Relaxed crystal structures

BaCdPF (P4/nmm), relaxed in r2SCAN+rVV10:
{"group": "P4/nmm", "origin": 2, "cell": {"a": 4.327, "c": 9.434}, "sites": [["Ba", "2c", 0.25, 0.25, 0.3415], ["Cd", "2a", 0.75, 0.25, 0], ["P", "2c", 0.25, 0.25, 0.8293], ["F", "2b", 0.75, 0.25, 0.5]]}

CsLuCdTe3 (Cmcm), relaxed in r2SCAN+rVV10:
{"group": "Cmcm", "cell": {"a": 4.438, "b": 16.738, "c": 11.662}, "sites": [["Cs", "4c", 0, 0.2507, 0.25], ["Lu", "4a", 0, 0, 0], ["Cd", "4c", 0, 0.5422, 0.25], ["Te", "4c", 0, 0.9365, 0.25], ["Te", "8f", 0, 0.3771, 0.5419]]}

LiCdBO3 (P-1), relaxed in r2SCAN+rVV10:
{"group": "P-1", "cell": {"a": 5.192, "b": 5.24, "c": 6.053, "alpha": 89.26, "beta": 67.2, "gamma": 60.89}, "sites": [["Li", "2i", 0.064, 0.3655, 0.1666], ["Cd", "2i", 0.3436, 0.74, 0.2645], ["B", "2i", 0.303, 0.9336, 0.7664], ["O", "2i", 0.1312, 0.8549, 0.6826], ["O", "2i", 0.2232, 0.2252, 0.8018], ["O", "2i", 0.4561, 0.283, 0.1772]]}

CdSnP2 (I-42d), relaxed in r2SCAN+rVV10:
{"group": "I-42d", "cell": {"a": 5.91, "c": 11.553}, "sites": [["Cd", "4a", 0, 0, 0], ["Sn", "4b", 0, 0, 0.5], ["P", "8d", 0.2571, 0.25, 0.125]]}

CdP2 (Pna21), relaxed in r2SCAN+rVV10:
{"group": "Pna2_1", "cell": {"a": 9.904, "b": 5.408, "c": 5.173}, "sites": [["Cd", "4a", 0.1529, 0.1015, 0], ["P", "4a", 0.0065, 0.7276, 0.1484], ["P", "4a", 0.1202, 0.4412, 0.3455]]}

BaCdSbF (P4/nmm), relaxed in r2SCAN+rVV10:
{"group": "P4/nmm", "origin": 2, "cell": {"a": 4.595, "c": 9.659}, "sites": [["Ba", "2c", 0.25, 0.25, 0.3601], ["Cd", "2a", 0.75, 0.25, 0], ["Sb", "2c", 0.25, 0.25, 0.8126], ["F", "2b", 0.75, 0.25, 0.5]]}

CsYCdSe3 (Cmcm), relaxed in r2SCAN+rVV10:
{"group": "Cmcm", "cell": {"a": 4.247, "b": 15.82, "c": 11.094}, "sites": [["Cs", "4c", 0, 0.2571, 0.25], ["Y", "4a", 0, 0, 0], ["Cd", "4c", 0, 0.5431, 0.25], ["Se", "4c", 0, 0.9407, 0.25], ["Se", "8f", 0, 0.379, 0.5444]]}
